Relaxed structures: Fm-3m LiI(100) on P-3m1 CaMg2As2(10-11)

8 cells of LiI(100) on 4 of CaMg2As2(10-11), with [01-1] along [2-1-1-3]; the film is strained by −0.1% and −2.3% in the plane and +1.0% along its normal. The learned potential PET-MAD placed the film on the substrate, for up to three pairs of terminations. DFT then relaxed up to 6 Å on each side of the interface, with the rest of the substrate held and the rest of the film rigid, and the same atoms of each slab alone.

The interface (48 As, 24 Ca, 56 I, 56 Li and 48 Mg atoms), relaxed in r2SCAN+rVV10:
232
Lattice="2.1677 8.031 0 -15.174 8.031 0 0 0 53.76" pbc="T T F"
Mg -6.505 3.81 7.314
Mg -2.169 3.81 7.314
Mg -13.008 11.841 7.314
Mg -8.672 11.841 7.314
As -8.672 5.143 7.747
As -4.336 5.143 7.747
As -0.001 5.143 7.747
As -10.84 13.174 7.747
Ca -10.839 7.335 8.114
Ca -6.504 7.335 8.114
Ca -2.168 7.335 8.114
Ca -13.007 15.366 8.114
As -2.17 1.392 8.292
As -13.008 9.423 8.292
As -8.673 9.423 8.292
As -4.337 9.423 8.292
Mg -4.337 2.651 9.11
Mg -0.001 2.651 9.11
Mg -10.84 10.682 9.11
Mg -6.504 10.682 9.11
Mg -8.672 5.541 10.366
Mg -4.336 5.541 10.366
Mg -0.001 5.541 10.366
Mg -10.839 13.572 10.366
As -10.84 6.877 11.091
As -6.505 6.877 11.091
As -2.169 6.877 11.091
As -13.008 14.908 11.091
Ca -13.007 9.048 11.375
Ca -8.671 9.048 11.375
Ca -4.336 9.048 11.375
Ca 0 9.048 11.375
As -4.336 3.16 11.689
As -0.001 3.16 11.689
As -10.839 11.191 11.689
As -6.504 11.191 11.689
Mg -6.503 4.477 12.374
Mg -2.168 4.477 12.374
Mg -13.006 12.508 12.374
Mg -8.671 12.508 12.374
Mg -10.839 7.329 13.698
Mg -6.503 7.329 13.698
Mg -2.168 7.329 13.698
Mg -13.006 15.36 13.698
As -13.006 8.637 14.421
As -8.671 8.637 14.421
As -4.335 8.637 14.421
As 0 8.637 14.421
Ca -4.335 2.765 14.695
Ca 0 2.765 14.695
Ca -10.839 10.796 14.695
Ca -6.503 10.796 14.695
As -6.503 4.924 14.97
As -2.168 4.924 14.97
As -13.006 12.955 14.97
As -8.671 12.955 14.97
Mg -8.671 6.232 15.693
Mg -4.335 6.232 15.693
Mg 0 6.232 15.693
Mg -10.839 14.263 15.693
Mg -13.006 9.084 17.017
Mg -8.671 9.084 17.017
Mg -4.335 9.084 17.017
Mg 0 9.084 17.017
As -4.335 2.362 17.74
As 0 2.362 17.74
As -10.839 10.393 17.74
As -6.503 10.393 17.74
Ca -6.503 4.52 18.015
Ca -2.168 4.52 18.015
Ca -13.006 12.551 18.015
Ca -8.671 12.551 18.015
As -8.671 6.679 18.289
As -4.335 6.679 18.289
As 0 6.679 18.289
As -10.839 14.71 18.289
Mg -10.839 7.988 19.012
Mg -6.503 7.988 19.012
Mg -2.168 7.988 19.012
Mg -13.006 16.019 19.012
Mg -4.335 2.808 20.336
Mg 0 2.808 20.336
Mg -10.839 10.839 20.336
Mg -6.503 10.839 20.336
As -13.01 12.162 21.008
As -8.661 12.164 21.043
As -6.505 4.13 21.062
As -2.181 4.113 21.053
Ca -8.68 6.291 21.342
Ca -4.333 6.271 21.342
Ca -10.843 14.31 21.34
Ca 0.006 6.255 21.35
As 0.003 0.404 21.604
As -10.825 8.448 21.605
As -6.497 8.44 21.615
As -2.172 8.425 21.61
Mg -2.163 1.701 22.319
Mg -13.003 9.777 22.328
Mg -8.669 9.782 22.338
Mg -4.324 9.76 22.333
Mg -6.505 4.637 23.648
Mg -2.138 4.598 23.637
Mg -13.001 12.635 23.606
Mg -8.688 12.695 23.634
As -0.013 5.86 24.427
As -8.673 5.953 24.44
As -10.851 13.97 24.362
As -4.337 5.885 24.453
Ca -2.132 7.956 24.608
Ca -10.907 8.068 24.626
Ca -6.517 8.061 24.602
Ca -12.985 15.983 24.61
As -2.143 2.1 24.922
As -12.973 10.216 24.906
As -4.321 10.191 24.933
As -8.652 10.258 24.928
Mg -4.298 3.444 25.481
Mg 0.046 3.455 25.499
Mg -10.847 11.615 25.538
Mg -6.479 11.57 25.498
Li -4.491 6.228 27.009
Li -8.756 6.396 27.018
Li -2.311 1.528 27.475
Li -8.523 10.054 27.547
Li -4.364 9.928 27.569
I -6.545 7.889 27.923
I -10.697 8.226 27.872
I -2.39 7.764 27.956
I 1.539 6.853 28.11
I -10.198 12.415 28.242
I -4.043 3.774 28.32
I -6.185 12.002 28.311
I 0.099 2.835 28.382
Li -13.082 7.107 28.457
Li -0.967 5.444 28.572
Li -12.812 12.302 28.757
I -13.428 7.884 31.296
I -1.31 5.086 31.378
I -0.219 9.039 31.409
I -4.336 9.874 31.366
Li 0.088 2.435 31.49
Li -4.047 3.384 31.481
Li -7.967 4.338 31.468
I -5.402 5.891 31.479
Li 1.258 6.588 31.526
I -9.454 6.78 31.466
I -8.417 10.764 31.48
I -12.498 11.931 31.494
Li -2.915 7.454 31.578
Li -6.899 8.308 31.563
Li -10.853 9.281 31.579
Li -9.748 13.296 31.58
I 0.156 2.375 34.454
I -3.908 3.378 34.454
I -7.972 4.382 34.454
Li -1.334 4.884 34.454
Li -5.398 5.888 34.454
I 1.24 6.39 34.454
Li -9.463 6.892 34.454
I -2.824 7.394 34.454
Li -13.527 7.896 34.454
I -6.889 8.398 34.454
Li -0.25 8.9 34.454
I -10.953 9.402 34.454
Li -4.314 9.904 34.454
Li -8.379 10.908 34.454
Li -12.443 11.911 34.454
I -9.869 13.417 34.454
Li 0.156 2.375 37.469
Li -3.908 3.378 37.469
Li -7.972 4.382 37.469
I -1.334 4.884 37.469
I -5.398 5.888 37.469
Li 1.24 6.39 37.469
I -9.463 6.892 37.469
Li -2.824 7.394 37.469
I -13.527 7.896 37.469
Li -6.889 8.398 37.469
I -0.25 8.9 37.469
Li -10.953 9.402 37.469
I -4.314 9.904 37.469
I -8.379 10.908 37.469
I -12.443 11.911 37.469
Li -9.869 13.417 37.469
I 0.156 2.375 40.484
I -3.908 3.378 40.484
I -7.972 4.382 40.484
Li -1.334 4.884 40.484
Li -5.398 5.888 40.484
I 1.24 6.39 40.484
Li -9.463 6.892 40.484
I -2.824 7.394 40.484
Li -13.527 7.896 40.484
I -6.889 8.398 40.484
Li -0.25 8.9 40.484
I -10.953 9.402 40.484
Li -4.314 9.904 40.484
Li -8.379 10.908 40.484
Li -12.443 11.911 40.484
I -9.869 13.417 40.484
I -1.329 4.883 43.422
I -5.394 5.887 43.422
I -9.458 6.891 43.422
I -13.523 7.895 43.422
I -0.245 8.899 43.422
I -4.31 9.903 43.422
I -8.374 10.907 43.422
I -12.439 11.911 43.422
Li 0.172 2.384 43.562
Li -3.892 3.387 43.562
Li -7.957 4.391 43.562
Li 1.256 6.399 43.562
Li -2.808 7.403 43.562
Li -6.873 8.407 43.562
Li -10.937 9.411 43.562
Li -9.854 13.426 43.562
Li -1.331 4.888 46.223
Li -5.395 5.891 46.223
Li -9.46 6.895 46.223
Li -13.524 7.899 46.223
Li -0.247 8.903 46.223
Li -4.311 9.907 46.223
Li -8.376 10.911 46.223
Li -12.44 11.915 46.223
I 0.159 2.374 46.506
I -3.906 3.378 46.506
I -7.97 4.382 46.506
I 1.242 6.389 46.506
I -2.822 7.393 46.506
I -6.887 8.397 46.506
I -10.951 9.401 46.506
I -9.867 13.416 46.506

The strained slab of Fm-3m LiI(100) alone (56 I and 56 Li atoms), relaxed in r2SCAN+rVV10:
112
Lattice="2.1677 8.031 0 -15.174 8.031 0 0 0 32" pbc="T T F"
I 0.151 2.38 6.952
I -3.912 3.385 6.957
I -7.977 4.389 6.954
I 1.235 6.395 6.957
I -2.829 7.4 6.953
I -6.893 8.403 6.958
I -10.956 9.407 6.956
I -9.875 13.424 6.955
Li -1.339 4.893 7.253
Li -5.416 5.892 7.254
Li -9.467 6.898 7.253
Li -13.547 7.898 7.254
Li -0.273 8.902 7.252
Li -4.322 9.908 7.252
Li -8.396 10.912 7.252
Li -12.454 11.913 7.251
Li 0.146 2.389 9.878
Li -3.918 3.394 9.879
Li -7.985 4.395 9.879
Li 1.232 6.406 9.888
Li -2.835 7.408 9.884
Li -6.902 8.412 9.891
Li -10.963 9.417 9.875
Li -9.883 13.432 9.878
I -1.344 4.893 10.055
I -5.408 5.899 10.055
I -9.474 6.904 10.054
I -13.538 7.907 10.053
I -0.26 8.912 10.053
I -4.325 9.916 10.052
I -8.391 10.92 10.053
I -12.455 11.923 10.052
I 0.146 2.384 12.995
I -3.918 3.387 12.995
I -7.983 4.391 12.995
Li -1.344 4.893 12.995
Li -5.409 5.897 12.995
I 1.23 6.399 12.995
Li -9.473 6.901 12.995
I -2.835 7.403 12.995
Li -13.538 7.905 12.995
I -6.899 8.407 12.995
Li -0.26 8.909 12.995
I -10.963 9.411 12.995
Li -4.325 9.913 12.995
Li -8.389 10.916 12.995
Li -12.454 11.92 12.995
I -9.88 13.426 12.995
Li 0.146 2.384 16.01
Li -3.918 3.387 16.01
Li -7.983 4.391 16.01
I -1.344 4.893 16.01
I -5.409 5.897 16.01
Li 1.23 6.399 16.01
I -9.473 6.901 16.01
Li -2.835 7.403 16.01
I -13.538 7.905 16.01
Li -6.899 8.407 16.01
I -0.26 8.909 16.01
Li -10.963 9.411 16.01
I -4.325 9.913 16.01
I -8.389 10.916 16.01
I -12.454 11.92 16.01
Li -9.88 13.426 16.01
I 0.146 2.384 19.026
I -3.918 3.387 19.026
I -7.983 4.391 19.026
Li -1.344 4.893 19.026
Li -5.409 5.897 19.026
I 1.23 6.399 19.026
Li -9.473 6.901 19.026
I -2.835 7.403 19.026
Li -13.538 7.905 19.026
I -6.899 8.407 19.026
Li -0.26 8.909 19.026
I -10.963 9.411 19.026
Li -4.325 9.913 19.026
Li -8.389 10.916 19.026
Li -12.454 11.92 19.026
I -9.88 13.426 19.026
I -1.34 4.892 21.963
I -5.404 5.896 21.963
I -9.469 6.9 21.963
I -13.533 7.904 21.963
I -0.256 8.908 21.963
I -4.32 9.912 21.963
I -8.385 10.915 21.963
I -12.449 11.919 21.963
Li 0.162 2.392 22.103
Li -3.903 3.396 22.103
Li -7.967 4.4 22.103
Li 1.246 6.408 22.103
Li -2.819 7.412 22.103
Li -6.883 8.416 22.103
Li -10.948 9.419 22.103
Li -9.864 13.435 22.103
Li -1.341 4.896 24.764
Li -5.405 5.9 24.764
Li -9.47 6.904 24.764
Li -13.534 7.908 24.764
Li -0.257 8.912 24.764
Li -4.322 9.916 24.764
Li -8.386 10.92 24.764
Li -12.451 11.924 24.764
I 0.148 2.383 25.047
I -3.916 3.386 25.047
I -7.981 4.39 25.047
I 1.232 6.398 25.047
I -2.832 7.402 25.047
I -6.897 8.406 25.047
I -10.961 9.41 25.047
I -9.878 13.425 25.047
